Relaxed structures from a DFT study of HF adsorbed on fluorinated α-Al2O3(0001), with 15.3 bridging F per nm²

They can include metastable forms and reference structures, such as a clean host or a free molecule. Learned potentials proposed many of the starting structures, and made any amorphous part.

A slab (Al42F43HO42), relaxed in r2SCAN+rVV10 with the first 28 atoms held:
128
Lattice="12.5758 0 0 -6.2879 10.891 0 0 0 23" pbc="T T F"
F 10.91 0.639 5
F 1.387 1.123 5.001
F 3.873 1.349 5.001
F 6.419 2.195 5.001
F 9.472 2.679 5
F -0.618 2.905 5
F 1.928 3.751 5
F 4.981 4.235 5
F 7.466 4.461 5
F -2.563 5.307 5
F 0.489 5.791 5
F 2.975 6.017 5
F 5.521 6.863 5
F -4.002 7.347 5
F -1.516 7.573 5
F 1.03 8.419 5.001
F 4.082 8.903 5
F 6.568 9.129 5
F -3.462 9.975 5
F -0.409 10.459 5
F 2.077 10.684 5
Al 5.391 1.038 5.824
Al 0.899 2.593 5.824
Al 8.984 4.149 5.824
Al 4.492 5.705 5.824
Al 0.001 7.261 5.824
Al -4.49 8.817 5.824
Al 3.594 10.373 5.824
Al 2.695 0.519 6.152
Al 10.78 2.075 6.152
Al 6.289 3.631 6.153
Al 1.797 5.186 6.152
Al -2.694 6.742 6.152
Al 5.39 8.298 6.152
Al 0.9 9.854 6.152
O 4.28 0.076 7.066
O 6.778 0.556 7.066
O 9.604 0.924 7.066
O -0.212 1.632 7.065
O 2.287 2.112 7.066
O 5.113 2.479 7.066
O 7.873 3.188 7.066
O 10.371 3.668 7.065
O 0.622 4.036 7.066
O 3.381 4.744 7.065
O 5.88 5.224 7.066
O 8.706 5.592 7.065
O -1.11 6.3 7.066
O 1.389 6.78 7.066
O 4.215 7.147 7.066
O 6.975 7.856 7.066
O -3.103 8.336 7.066
O -0.276 8.703 7.065
O 2.483 9.411 7.066
O 4.982 9.891 7.066
O -4.766 10.259 7.068
Al -0.001 0 7.881
Al 8.086 1.556 7.883
Al 3.594 3.113 7.881
Al -0.898 4.668 7.882
Al 7.187 6.223 7.882
Al 2.696 7.779 7.882
Al -1.794 9.335 7.876
Al 5.392 1.038 8.424
Al 0.897 2.596 8.424
Al 8.983 4.148 8.426
Al 4.492 5.705 8.426
Al 0.002 7.259 8.425
Al -4.491 8.816 8.427
Al 3.593 10.372 8.426
O 8.361 0.112 9.243
O 11.189 0.482 9.241
O 1.111 0.963 9.24
O 3.871 1.665 9.241
O 6.698 2.038 9.24
O 9.197 2.516 9.241
O -0.622 3.224 9.241
O 2.206 3.592 9.243
O 4.705 4.072 9.24
O 7.463 4.781 9.24
O -2.286 5.149 9.241
O 0.214 5.628 9.241
O 2.971 6.336 9.242
O 5.799 6.706 9.241
O 8.299 7.185 9.242
O -1.52 7.89 9.239
O 1.306 8.262 9.242
O 3.807 8.74 9.242
O 6.566 9.449 9.242
O -3.182 9.82 9.248
O -0.686 10.296 9.243
Al 2.689 0.523 10.149
Al 10.779 2.074 10.164
Al 6.29 3.63 10.163
Al 1.797 5.186 10.165
Al -2.696 6.738 10.164
Al 5.39 8.298 10.164
Al 0.901 9.854 10.163
Al 0 -0.001 10.478
Al 8.085 1.556 10.48
Al 3.595 3.115 10.478
Al -0.898 4.666 10.478
Al 7.185 6.223 10.478
Al 2.696 7.779 10.478
Al -1.792 9.324 10.467
F 7.048 0.402 11.308
F 9.6 1.239 11.309
F -0.483 1.469 11.309
F 2.577 1.948 11.313
F 5.111 2.79 11.301
F 7.601 3.027 11.307
F -1.928 3.512 11.309
F 0.618 4.353 11.31
F 3.108 4.581 11.31
F 6.154 5.067 11.307
F 8.701 5.909 11.31
F -1.384 6.137 11.309
F 1.665 6.625 11.31
F 4.211 7.465 11.31
F 6.702 7.692 11.31
F -2.824 8.181 11.309
F -0.283 9.023 11.312
F 2.209 9.249 11.309
F 5.261 9.736 11.311
F -4.765 10.579 11.305
F -2.269 10.801 11.324
H 4.627 0.735 12.927
F 4.824 1.144 13.732

A slab (Al42F43HO42), relaxed in r2SCAN+rVV10 with the first 28 atoms held:
128
Lattice="12.5758 0 0 -6.2879 10.891 0 0 0 23" pbc="T T F"
F 10.91 0.639 5
F 1.387 1.123 5.001
F 3.873 1.349 5.001
F 6.419 2.195 5.001
F 9.472 2.679 5
F -0.618 2.905 5
F 1.928 3.751 5
F 4.981 4.235 5
F 7.466 4.461 5
F -2.563 5.307 5
F 0.489 5.791 5
F 2.975 6.017 5
F 5.521 6.863 5
F -4.002 7.347 5
F -1.516 7.573 5
F 1.03 8.419 5.001
F 4.082 8.903 5
F 6.568 9.129 5
F -3.462 9.975 5
F -0.409 10.459 5
F 2.077 10.684 5
Al 5.391 1.038 5.824
Al 0.899 2.593 5.824
Al 8.984 4.149 5.824
Al 4.492 5.705 5.824
Al 0.001 7.261 5.824
Al -4.49 8.817 5.824
Al 3.594 10.373 5.824
Al 2.695 0.519 6.153
Al 10.781 2.075 6.152
Al 6.289 3.631 6.152
Al 1.797 5.186 6.153
Al -2.694 6.742 6.152
Al 5.39 8.299 6.152
Al 0.899 9.854 6.152
O 4.28 0.076 7.066
O 6.778 0.556 7.066
O 9.605 0.924 7.066
O -0.212 1.632 7.066
O 2.287 2.112 7.066
O 5.113 2.48 7.066
O 7.873 3.188 7.065
O 10.372 3.668 7.066
O 0.622 4.036 7.065
O 3.382 4.743 7.067
O 5.88 5.223 7.067
O 8.707 5.592 7.065
O -1.11 6.3 7.066
O 1.389 6.78 7.066
O 4.215 7.147 7.066
O 6.974 7.856 7.066
O -3.103 8.335 7.066
O -0.276 8.704 7.066
O 2.483 9.412 7.066
O 4.981 9.892 7.066
O -4.768 10.259 7.066
Al 0.001 0 7.882
Al 8.086 1.556 7.879
Al 3.593 3.111 7.882
Al -0.896 4.668 7.882
Al 7.187 6.225 7.88
Al 2.696 7.779 7.882
Al -1.796 9.335 7.882
Al 5.389 1.037 8.425
Al 0.898 2.593 8.426
Al 8.987 4.15 8.424
Al 4.491 5.705 8.427
Al 0.001 7.261 8.426
Al -4.491 8.817 8.426
Al 3.594 10.372 8.426
O 8.361 0.113 9.242
O 11.188 0.482 9.242
O 1.111 0.96 9.24
O 3.871 1.67 9.243
O 6.697 2.039 9.24
O 9.197 2.518 9.242
O -0.621 3.225 9.241
O 2.205 3.595 9.24
O 4.706 4.071 9.246
O 7.466 4.78 9.24
O -2.285 5.151 9.242
O 0.214 5.629 9.241
O 2.972 6.337 9.241
O 5.799 6.704 9.243
O 8.298 7.184 9.242
O -1.519 7.893 9.242
O 1.307 8.262 9.241
O 3.807 8.741 9.242
O 6.564 9.447 9.242
O -3.184 9.818 9.242
O -0.684 10.297 9.242
Al 6.294 3.633 10.148
Al 2.694 0.518 10.164
Al 10.782 2.075 10.164
Al 1.797 5.189 10.165
Al -2.694 6.742 10.164
Al 5.39 8.298 10.164
Al 0.898 9.853 10.162
Al 0.001 0 10.478
Al 8.088 1.555 10.473
Al 3.584 3.113 10.479
Al -0.897 4.668 10.478
Al 7.187 6.224 10.477
Al 2.695 7.78 10.478
Al -1.797 9.336 10.477
F 7.054 0.405 11.311
F 9.599 1.243 11.311
F -0.485 1.469 11.31
F 2.558 1.954 11.303
F 5.112 2.788 11.313
F 7.593 3.021 11.312
F -1.928 3.513 11.309
F 0.618 4.354 11.309
F 3.111 4.585 11.306
F 6.159 5.061 11.308
F 8.701 5.908 11.31
F -1.384 6.137 11.31
F 1.665 6.627 11.309
F 4.21 7.466 11.31
F 6.7 7.691 11.312
F -2.826 8.181 11.31
F -0.281 9.024 11.311
F 2.209 9.251 11.309
F 5.259 9.736 11.31
F -4.772 10.573 11.308
F -2.279 10.807 11.31
H 4.805 2.551 13.317
F 4.057 2.689 13.84
